Relaxed structures from a DFT study of Mn on Ga's site at the threading screw (c-type) dislocation in GaN (P63mc)

They can include metastable forms and reference structures, such as a clean host or a free molecule. Learned potentials proposed many of the starting structures, and made any amorphous part.

The defect in the dipole's cell (Ga335MnN336, charge +2, net moment 2 μB), relaxed in r2SCAN:
672
Lattice="17.5781 -19.2567 2.5678 20.6375 19.2567 -2.5087 0 0 10.3674" pbc="T T T"
N 15.379 13.309 -1.409
N 16.966 10.54 -1.349
N 23.314 10.564 -1.302
N 24.899 13.328 -1.289
N 20.14 10.554 -1.248
N 18.549 13.316 -1.199
N 21.725 13.325 -1.164
N 20.12 16.085 -0.953
N 23.297 16.092 -0.988
Ga 13.751 8.707 -0.925
Ga 26.52 8.727 -0.878
Ga 15.346 11.457 -0.814
Ga 15.347 5.958 -0.664
Ga 24.914 5.991 -0.666
Ga 16.942 8.707 -0.691
Ga 23.326 8.729 -0.664
Ga 24.925 11.474 -0.729
Ga 20.134 8.718 -0.602
Ga 18.537 11.459 -0.627
Ga 21.731 11.469 -0.599
Ga 16.936 14.207 -0.587
Ga 18.54 5.967 -0.514
Ga 21.728 5.979 -0.513
Ga 20.13 14.211 -0.466
Ga 23.323 14.218 -0.508
Ga 16.953 3.218 -0.333
Ga 20.139 3.226 -0.283
Ga 23.318 3.242 -0.347
N 4.26 3.236 -0.241
Ga 18.522 16.953 -0.249
Ga 21.708 16.962 -0.224
Ga 12.211 0.478 0
Ga 15.385 0.472 -0.019
Ga 18.561 0.472 -0.003
Ga 21.729 0.482 0.006
Ga 24.876 0.514 -0.024
N 32.833 3.245 0.035
N 7.501 3.227 0.073
Ga 2.641 2.287 0.241
N 9.306 0.322 0.28
Ga 23.372 -2.266 0.371
Ga 5.832 2.284 0.367
Ga 34.476 2.257 0.414
N 28.254 -3.156 0.46
Ga 13.829 -2.284 0.469
N 9.052 5.955 0.506
N 31.234 5.967 0.515
Ga 26.556 -2.244 0.589
N 29.544 3.264 0.715
N 10.62 8.71 0.691
Ga 24.972 -5.017 0.773
N 8.957 -3.153 0.777
N 10.731 3.219 0.819
N 29.656 8.732 0.752
N 7.433 -5.929 0.924
Ga 12.247 -5.037 0.901
Ga 10.652 -2.272 0.907
Ga 9.05 2.398 0.88
Ga 31.289 2.664 0.923
Ga 7.396 5.04 0.88
Ga 32.912 5.088 0.896
N 12.22 5.951 0.971
N 28.043 5.988 0.951
N 13.792 8.703 1.031
Ga 10.652 -7.777 1.146
Ga 26.566 -7.777 1.073
N 31.367 -3.149 1.111
Ga 8.986 7.789 1.148
N 26.48 8.74 1.077
N 15.392 11.446 1.139
Ga 28.147 -4.989 1.172
N 24.9 11.5 1.226
N 5.819 -3.167 1.321
N 15.371 5.927 1.293
N 24.895 5.959 1.288
N 16.964 8.691 1.262
N 23.311 8.723 1.289
N 18.555 11.465 1.326
Ga 29.738 -7.783 1.433
Ga 9.067 -4.996 1.363
N 13.797 3.147 1.432
N 26.486 3.18 1.356
Ga 10.582 5.042 1.393
Ga 29.675 5.097 1.374
N 18.548 5.936 1.44
N 21.725 5.949 1.441
N 20.137 8.708 1.351
N 21.727 11.481 1.353
N 16.983 14.225 1.365
N 23.313 14.253 1.445
Ga 7.479 -7.776 1.504
N 34.52 -3.166 1.5
Ga 29.729 -2.195 1.52
Ga 12.164 7.797 1.531
N 20.143 14.237 1.487
N 16.966 3.169 1.624
N 23.324 3.184 1.611
Ga 28.103 7.825 1.565
Ga 13.757 10.542 1.635
Ga 31.324 -5.03 1.654
N 7.177 -0.38 1.69
N 28.258 0.378 1.659
N 20.146 3.18 1.672
Ga 26.519 10.572 1.723
N 18.56 16.994 1.703
N 21.721 17.002 1.73
Ga 5.877 -5.038 1.789
N 4.173 -0.394 1.814
N 32.866 -0.36 1.821
Ga 26.512 5.062 1.837
Ga 15.347 7.79 1.832
Ga 15.373 13.258 1.821
Ga 7.402 -2.275 1.896
N 1.03 -0.41 1.857
N 36.071 -0.41 1.921
N 15.401 0.402 1.938
N 24.96 0.416 1.934
Ga 28.094 2.294 1.888
Ga 13.755 5.04 1.865
Ga 24.923 7.815 1.856
Ga 16.952 10.529 1.882
Ga 23.332 10.56 1.927
Ga 24.929 13.317 1.939
N 29.55 -0.252 2.021
N 12.24 0.321 1.964
N 18.576 0.42 1.952
N 21.762 0.425 1.961
Ga 18.543 7.793 1.991
Ga 21.734 7.805 2
Ga 20.141 10.546 1.982
Ga 18.549 13.283 2.029
Ga 32.9 -2.294 2.119
Ga 12.224 2.255 2.05
Ga 16.949 5.046 2.091
Ga 23.327 5.06 2.086
Ga 21.737 13.299 2.066
Ga 4.249 -2.285 2.196
N 2.628 2.349 2.196
Ga 20.14 5.052 2.158
Ga 23.325 16.053 2.239
N 15.402 -16.03 2.326
N 18.619 -16.023 2.259
N 17.006 -2.335 2.268
N 20.2 -2.327 2.251
N 23.407 -2.326 2.329
Ga 8.782 0.362 2.31
Ga 15.38 2.296 2.311
Ga 24.922 2.313 2.285
N 5.816 2.372 2.316
Ga 20.138 16.037 2.275
N 13.826 -2.35 2.422
Ga 18.558 2.302 2.39
Ga 21.741 2.308 2.389
N 34.443 2.346 2.369
N 17.008 -13.289 2.513
N 20.219 -13.286 2.515
N 18.607 -5.071 2.477
N 21.806 -5.065 2.524
N 18.611 -10.55 2.608
N 17.009 -7.811 2.627
N 20.211 -7.808 2.612
N 15.411 -5.077 2.577
N 26.647 -2.356 2.563
Ga 2.606 0.46 2.597
Ga 5.71 0.471 2.602
Ga 31.355 0.564 2.626
N 13.811 -13.276 2.668
N 23.43 -13.29 2.696
N 15.408 -10.547 2.69
N 21.817 -10.547 2.683
N 23.412 -7.801 2.749
N 25.006 -5.052 2.728
Ga 13.851 -0.453 2.745
Ga 16.999 -0.452 2.691
Ga 20.171 -0.447 2.692
Ga 23.353 -0.437 2.717
Ga 26.545 -0.445 2.706
Ga 34.488 0.439 2.682
Ga 37.665 0.451 2.672
Ga 17.028 -16.976 2.813
N 13.809 -7.811 2.796
N 8.981 2.229 2.849
N 31.242 2.47 2.785
N 7.435 5.042 2.833
N 32.859 5.08 2.847
N 12.203 -10.537 2.924
N 25.017 -10.547 2.914
N 12.221 -5.075 2.855
N 10.666 -2.361 2.877
N 26.603 -7.792 3.029
Ga 18.609 -3.202 2.968
Ga 21.795 -3.192 3.003
Ga 4.208 3.212 2.985
Ga 15.433 -14.225 3.144
Ga 18.616 -14.22 3.068
N 10.609 -7.768 3.103
N 28.204 -5.051 3.135
Ga 15.439 -3.209 3.057
Ga 10.806 -0.498 3.081
N 9.033 7.768 3.106
Ga 21.799 -14.219 3.153
Ga 17.022 -11.468 3.244
Ga 20.205 -11.464 3.242
Ga 17.024 -5.959 3.198
Ga 20.204 -5.952 3.175
Ga 24.995 -3.169 3.174
Ga 15.432 -8.713 3.343
Ga 18.613 -8.711 3.255
Ga 21.796 -8.706 3.319
Ga 23.386 -5.943 3.301
N 9.013 -4.979 3.325
Ga 12.294 -3.227 3.345
Ga 7.379 3.169 3.291
Ga 32.924 3.217 3.323
N 29.626 5.045 3.326
Ga 13.84 -11.452 3.402
Ga 23.387 -11.463 3.402
N 29.786 -7.791 3.391
Ga 13.849 -5.968 3.379
N 10.63 4.976 3.356
Ga 24.974 -8.705 3.532
N 7.436 -7.751 3.462
N 29.93 -2.453 3.47
N 12.205 7.76 3.489
N 28.066 7.802 3.521
Ga 12.24 -8.701 3.577
Ga 26.556 -5.945 3.593
N 31.419 -5.078 3.606
N 13.792 10.534 3.591
Ga 10.653 -11.451 3.705
Ga 10.654 -5.933 3.728
N 5.848 -4.977 3.747
Ga 28.194 -3.224 3.693
Ga 8.981 5.933 3.732
Ga 31.292 5.952 3.741
N 26.488 10.567 3.678
N 27.957 2.251 3.834
N 13.796 4.993 3.822
N 26.459 5.045 3.79
N 15.377 7.769 3.787
N 24.894 7.806 3.809
N 16.971 10.535 3.835
N 15.394 13.295 3.774
Ga 9.064 -8.691 3.911
Ga 28.15 -8.705 3.86
N 7.429 -2.159 3.856
N 18.553 7.78 3.943
Ga 10.573 8.707 3.918
N 20.143 10.551 3.935
N 23.315 10.564 3.881
N 24.899 13.328 3.894
Ga 29.751 -5.962 4.016
Ga 9.068 -3.162 3.989
N 12.25 2.19 3.998
Ga 10.606 3.172 4.043
Ga 29.602 3.235 3.97
N 16.964 5.014 4.045
N 23.301 5.038 4.039
N 21.725 7.795 3.952
Ga 29.702 8.721 3.981
N 18.558 13.31 3.983
N 21.728 13.323 4.02
N 33.005 -2.266 4.064
Ga 29.719 -0.67 4.107
N 20.136 5.027 4.111
Ga 7.478 -5.93 4.151
N 4.259 -2.232 4.151
N 24.864 2.275 4.235
Ga 12.162 5.948 4.199
Ga 28.092 5.986 4.193
N 20.132 16.081 4.231
N 23.301 16.091 4.195
N 15.38 2.249 4.265
N 18.551 2.265 4.343
N 21.717 2.273 4.342
Ga 13.752 8.706 4.26
Ga 26.515 8.733 4.308
Ga 31.405 -3.302 4.359
Ga 15.352 11.448 4.372
Ga 5.894 -3.179 4.548
N 2.65 0.502 4.548
N 5.844 0.538 4.532
Ga 15.348 5.958 4.521
Ga 24.909 5.991 4.517
Ga 16.943 8.704 4.493
Ga 23.324 8.729 4.519
Ga 24.924 11.475 4.455
N 16.961 -0.491 4.645
N 20.14 -0.486 4.645
N 26.348 -0.528 4.637
N 31.321 0.382 4.591
N 34.506 0.476 4.636
N 37.682 0.491 4.624
Ga 26.48 3.258 4.592
Ga 20.135 8.717 4.582
Ga 18.541 11.455 4.556
Ga 21.732 11.468 4.584
Ga 16.948 14.197 4.594
Ga 34.539 -3.237 4.722
N 13.755 -0.501 4.7
N 23.289 -0.486 4.665
Ga 13.757 3.213 4.661
Ga 18.539 5.966 4.67
Ga 21.726 5.978 4.671
Ga 20.135 14.208 4.718
Ga 23.324 14.218 4.675
N 17.013 -16.918 4.768
Ga 23.31 3.241 4.84
N 18.588 -3.229 4.923
Ga 7.479 -0.405 4.933
Ga 27.937 0.484 4.937
N 4.253 3.241 4.942
Ga 16.953 3.218 4.851
Ga 20.135 3.226 4.901
Ga 18.54 16.95 4.936
N 18.61 -14.177 5.022
N 15.38 -3.231 5.013
N 21.794 -3.227 4.959
Ga 32.911 -0.523 5.037
N 10.426 -0.351 5.038
Ga 21.715 16.961 4.96
N 15.409 -14.183 5.098
N 21.809 -14.171 5.106
N 20.206 -5.967 5.129
N 25.011 -3.225 5.135
Ga 1.064 -0.465 5.085
Ga 4.253 -0.453 5.052
Ga 36.101 -0.482 5.14
N 17.007 -11.444 5.197
N 20.211 -11.441 5.195
N 18.607 -8.706 5.208
N 16.998 -5.968 5.151
Ga 12.194 0.485 5.207
Ga 15.377 0.472 5.169
Ga 18.555 0.471 5.18
Ga 21.718 0.48 5.188
Ga 24.856 0.498 5.162
N 15.402 -8.705 5.297
N 21.814 -8.708 5.273
N 13.789 -5.963 5.334
N 23.414 -5.966 5.258
N 12.153 -3.202 5.307
N 7.494 3.23 5.255
N 32.81 3.177 5.259
N 23.417 -11.454 5.357
N 13.807 -11.443 5.357
N 9.241 0.42 5.404
Ga 2.637 2.288 5.424
Ga 15.431 -16.061 5.547
Ga 18.611 -16.05 5.487
N 12.198 -8.704 5.533
N 25.017 -8.714 5.488
Ga 17 -2.284 5.497
Ga 20.184 -2.281 5.478
N 26.623 -5.948 5.553
Ga 23.37 -2.269 5.552
Ga 34.478 2.247 5.595
Ga 5.823 2.289 5.554
Ga 17.021 -13.301 5.742
Ga 20.201 -13.295 5.744
N 10.608 -11.466 5.66
N 10.587 -5.937 5.686
Ga 18.606 -5.037 5.707
N 28.274 -3.148 5.665
Ga 13.818 -2.282 5.653
N 31.235 5.949 5.695
N 9.053 5.951 5.69
Ga 18.611 -10.544 5.838
N 28.199 -8.721 5.818
Ga 20.203 -7.789 5.842
Ga 15.422 -5.039 5.807
Ga 21.791 -5.032 5.753
Ga 26.553 -2.247 5.784
Ga 31.25 2.119 5.842
Ga 13.849 -13.292 5.91
Ga 23.384 -13.305 5.921
Ga 15.429 -10.544 5.922
Ga 21.796 -10.544 5.912
N 9.02 -8.701 5.867
Ga 17.018 -7.791 5.859
N 29.608 3.164 5.915
N 10.619 8.707 5.874
N 29.662 8.724 5.936
Ga 13.833 -7.792 6.026
Ga 23.387 -7.787 5.978
N 29.799 -5.945 5.975
Ga 24.971 -5.023 5.956
N 8.943 -3.148 5.964
N 10.734 3.218 6.015
Ga 24.98 -10.549 6.142
N 7.43 -5.927 6.106
Ga 12.241 -5.029 6.085
Ga 10.631 -2.267 6.121
Ga 9.042 2.398 6.073
Ga 7.393 5.04 6.063
Ga 32.872 4.999 6.066
N 28.075 5.956 6.146
Ga 12.241 -10.544 6.152
N 12.22 5.95 6.154
N 13.791 8.702 6.215
Ga 10.651 -7.774 6.331
Ga 26.567 -7.779 6.255
N 31.442 -3.186 6.296
Ga 8.985 7.786 6.332
N 26.489 8.728 6.263
N 15.39 11.444 6.324
Ga 28.152 -5.003 6.358
N 16.963 8.69 6.447
N 24.902 11.494 6.41
Ga 9.062 -4.995 6.548
N 5.818 -3.166 6.506
N 26.454 3.228 6.543
Ga 29.717 5.002 6.534
N 15.369 5.925 6.477
N 24.889 5.973 6.47
N 20.137 8.707 6.535
N 23.309 8.727 6.472
N 18.557 11.461 6.509
N 21.726 11.482 6.537
N 16.986 14.209 6.546
Ga 29.74 -7.786 6.618
N 13.794 3.14 6.621
Ga 10.584 5.041 6.583
N 18.546 5.936 6.624
N 21.722 5.952 6.625
N 23.313 14.252 6.63
Ga 7.477 -7.774 6.688
N 34.551 -3.177 6.679
Ga 29.807 -2.272 6.686
Ga 12.164 7.796 6.716
Ga 28.118 7.802 6.745
N 20.143 14.236 6.671
Ga 31.344 -5.054 6.849
N 27.776 0.491 6.81
N 16.963 3.169 6.808
N 23.309 3.192 6.795
Ga 13.754 10.542 6.819
N 7.167 -0.379 6.867
N 20.139 3.183 6.856
Ga 26.523 10.563 6.906
N 18.555 16.992 6.89
N 21.721 17.002 6.914
Ga 5.876 -5.037 6.972
N 1.041 -0.412 7.04
N 4.175 -0.393 7.002
N 32.97 -0.366 7.035
Ga 13.752 5.036 7.05
Ga 26.508 5.083 7.02
Ga 15.346 7.788 7.016
Ga 24.922 7.821 7.04
Ga 15.368 13.257 7.006
Ga 7.396 -2.262 7.084
N 36.103 -0.415 7.1
N 15.396 0.396 7.124
N 18.566 0.42 7.135
N 21.732 0.428 7.144
N 24.881 0.418 7.122
Ga 28.064 2.318 7.061
Ga 16.951 10.528 7.066
Ga 23.331 10.561 7.111
Ga 24.929 13.313 7.123
N 30.131 -0.27 7.17
N 12.229 0.292 7.154
Ga 12.227 2.23 7.242
Ga 18.542 7.793 7.175
Ga 21.734 7.807 7.184
Ga 20.141 10.544 7.166
Ga 18.551 13.277 7.214
Ga 21.736 13.3 7.25
Ga 32.948 -2.316 7.312
Ga 16.947 5.045 7.275
Ga 20.138 5.054 7.342
Ga 23.326 5.065 7.269
N 18.617 -16.024 7.442
Ga 4.252 -2.284 7.378
N 20.191 -2.328 7.434
N 2.63 2.35 7.38
Ga 23.326 16.052 7.423
N 15.402 -16.036 7.504
N 17.004 -2.337 7.452
N 23.384 -2.329 7.51
Ga 8.803 0.349 7.501
Ga 15.379 2.291 7.496
Ga 24.912 2.319 7.456
N 5.811 2.373 7.504
Ga 20.137 16.036 7.46
N 13.827 -2.363 7.604
Ga 18.554 2.301 7.573
Ga 21.733 2.31 7.572
N 34.481 2.343 7.555
N 17.003 -13.294 7.696
N 20.215 -13.286 7.699
N 18.604 -5.075 7.66
N 21.8 -5.069 7.708
N 18.607 -10.552 7.791
N 17.006 -7.817 7.812
N 20.208 -7.812 7.795
N 15.412 -5.083 7.761
N 26.596 -2.348 7.757
Ga 2.612 0.462 7.781
Ga 5.721 0.47 7.786
N 13.789 -13.305 7.864
N 23.428 -13.291 7.877
N 15.401 -10.559 7.876
N 21.815 -10.549 7.866
N 23.408 -7.807 7.932
N 24.994 -5.062 7.91
Ga 13.839 -0.463 7.925
Ga 16.992 -0.455 7.874
Ga 20.155 -0.448 7.877
Ga 23.311 -0.439 7.902
Ga 26.458 -0.437 7.921
Mn 31.5 0.436 7.866
Ga 34.557 0.451 7.882
Ga 37.685 0.452 7.855
N 31.305 2.254 7.86
Ga 17.027 -16.977 7.994
N 13.81 -7.821 7.979
N 12.229 -5.095 8.036
N 8.965 2.263 8.037
N 32.846 5.043 8.023
N 7.426 5.058 8.017
N 25.015 -10.553 8.097
N 12.2 -10.547 8.108
N 10.68 -2.425 8.076
N 26.595 -7.805 8.21
Ga 15.439 -3.214 8.24
Ga 18.604 -3.205 8.152
Ga 21.781 -3.197 8.187
Ga 4.207 3.215 8.169
Ga 15.425 -14.232 8.326
Ga 18.612 -14.221 8.251
Ga 21.795 -14.217 8.337
N 10.611 -7.778 8.287
N 28.178 -5.08 8.312
Ga 10.715 -0.542 8.277
N 9.032 7.771 8.29
Ga 17.018 -11.473 8.427
Ga 20.203 -11.465 8.425
Ga 18.611 -8.715 8.439
Ga 17.023 -5.965 8.382
Ga 20.2 -5.956 8.359
Ga 24.962 -3.182 8.354
Ga 32.902 3.166 8.426
Ga 15.43 -8.724 8.527
Ga 21.793 -8.709 8.503
Ga 23.377 -5.949 8.486
N 9.012 -4.999 8.508
Ga 12.306 -3.249 8.537
Ga 7.377 3.184 8.466
N 10.628 4.979 8.542
N 29.654 5.001 8.497
Ga 13.829 -11.476 8.585
Ga 23.384 -11.465 8.586
N 7.437 -7.759 8.645
N 29.783 -7.795 8.574
Ga 13.853 -5.98 8.562
N 29.85 -2.543 8.593
Ga 24.969 -8.713 8.716
N 12.204 7.76 8.674
N 28.074 7.788 8.702
Ga 12.241 -8.711 8.76
Ga 26.538 -5.962 8.779
N 31.41 -5.086 8.797
N 13.789 10.536 8.775
Ga 10.653 -11.475 8.886
Ga 10.657 -5.943 8.909
N 5.848 -4.985 8.93
Ga 28.124 -3.254 8.859
Ga 8.979 5.936 8.914
Ga 31.296 5.937 8.917
N 26.491 10.562 8.861
Ga 28.147 -8.709 9.044
N 7.433 -2.182 9.042
N 27.98 2.268 9.021
N 13.794 4.992 9.006
N 26.463 5.047 8.976
N 15.376 7.769 8.971
N 24.896 7.805 8.994
Ga 9.066 -8.7 9.094
Ga 29.716 -0.73 9.132
Ga 29.628 3.193 9.133
N 18.552 7.782 9.127
N 21.725 7.796 9.136
Ga 10.573 8.708 9.102
Ga 29.738 -5.965 9.2
Ga 9.078 -3.183 9.163
N 12.238 2.182 9.188
Ga 10.569 3.155 9.188
N 16.964 5.015 9.229
N 23.305 5.04 9.223
Ga 29.705 8.716 9.162
Ga 7.478 -5.939 9.335
N 33.005 -2.315 9.253
N 4.261 -2.235 9.334
N 20.137 5.028 9.295
N 15.38 2.249 9.449
N 24.875 2.283 9.411
Ga 12.159 5.945 9.382
Ga 28.104 5.969 9.362
Ga 31.365 -3.3 9.539
N 18.553 2.265 9.527
N 21.723 2.274 9.526
N 31.372 0.182 9.589
Ga 5.893 -3.189 9.729
N 2.659 0.501 9.733
N 5.873 0.524 9.723
N 16.969 -0.491 9.829
N 20.149 -0.484 9.831
N 34.517 0.484 9.831
N 37.687 0.492 9.809
Ga 13.751 3.211 9.84
Ga 26.493 3.258 9.767
Ga 34.543 -3.261 9.91
N 13.773 -0.507 9.883
N 23.309 -0.481 9.855
N 26.419 -0.468 9.877
N 17.022 -16.917 9.952
Ga 28.04 0.516 10.049
N 18.592 -3.229 10.107
N 21.796 -3.225 10.144
Ga 7.513 -0.439 10.097
N 18.61 -14.175 10.205
N 15.388 -3.234 10.196
Ga 32.968 -0.567 10.236
Ga 4.264 -0.457 10.232
N 15.413 -14.182 10.281
N 21.807 -14.168 10.29
N 17 -5.97 10.336
N 20.207 -5.966 10.313
N 25.009 -3.218 10.316
Ga 1.07 -0.465 10.271
Ga 36.112 -0.484 10.334
N 10.497 -0.429 10.264
N 17.008 -11.444 10.38
N 20.211 -11.439 10.379
N 18.608 -8.705 10.392
N 23.415 -5.964 10.442
N 13.802 -11.455 10.539
N 23.414 -11.449 10.54
N 15.402 -8.711 10.481
N 21.814 -8.705 10.457
N 13.795 -5.97 10.519
N 12.176 -3.22 10.499
Ga 15.446 -16.055 10.735
Ga 18.616 -16.048 10.671
N 12.199 -8.71 10.717
N 25.016 -8.714 10.673
N 26.618 -5.95 10.739
Ga 17.004 -2.285 10.681
Ga 20.187 -2.28 10.663
N 10.611 -11.478 10.844
Ga 17.022 -13.299 10.925
Ga 20.2 -13.293 10.928
N 10.592 -5.942 10.869
Ga 18.607 -5.037 10.891
Ga 21.791 -5.03 10.938
Ga 18.61 -10.543 11.022
N 28.197 -8.721 11.002
Ga 17.018 -7.793 11.042
Ga 20.203 -7.788 11.026
Ga 15.425 -5.041 10.991
Ga 13.839 -13.311 11.076
Ga 23.379 -13.297 11.106
Ga 15.426 -10.551 11.103
Ga 21.795 -10.54 11.096
N 9.022 -8.706 11.05
Ga 13.834 -7.797 11.21
Ga 23.387 -7.784 11.162
N 29.788 -5.944 11.158
Ga 12.241 -10.55 11.334
Ga 24.979 -10.547 11.326
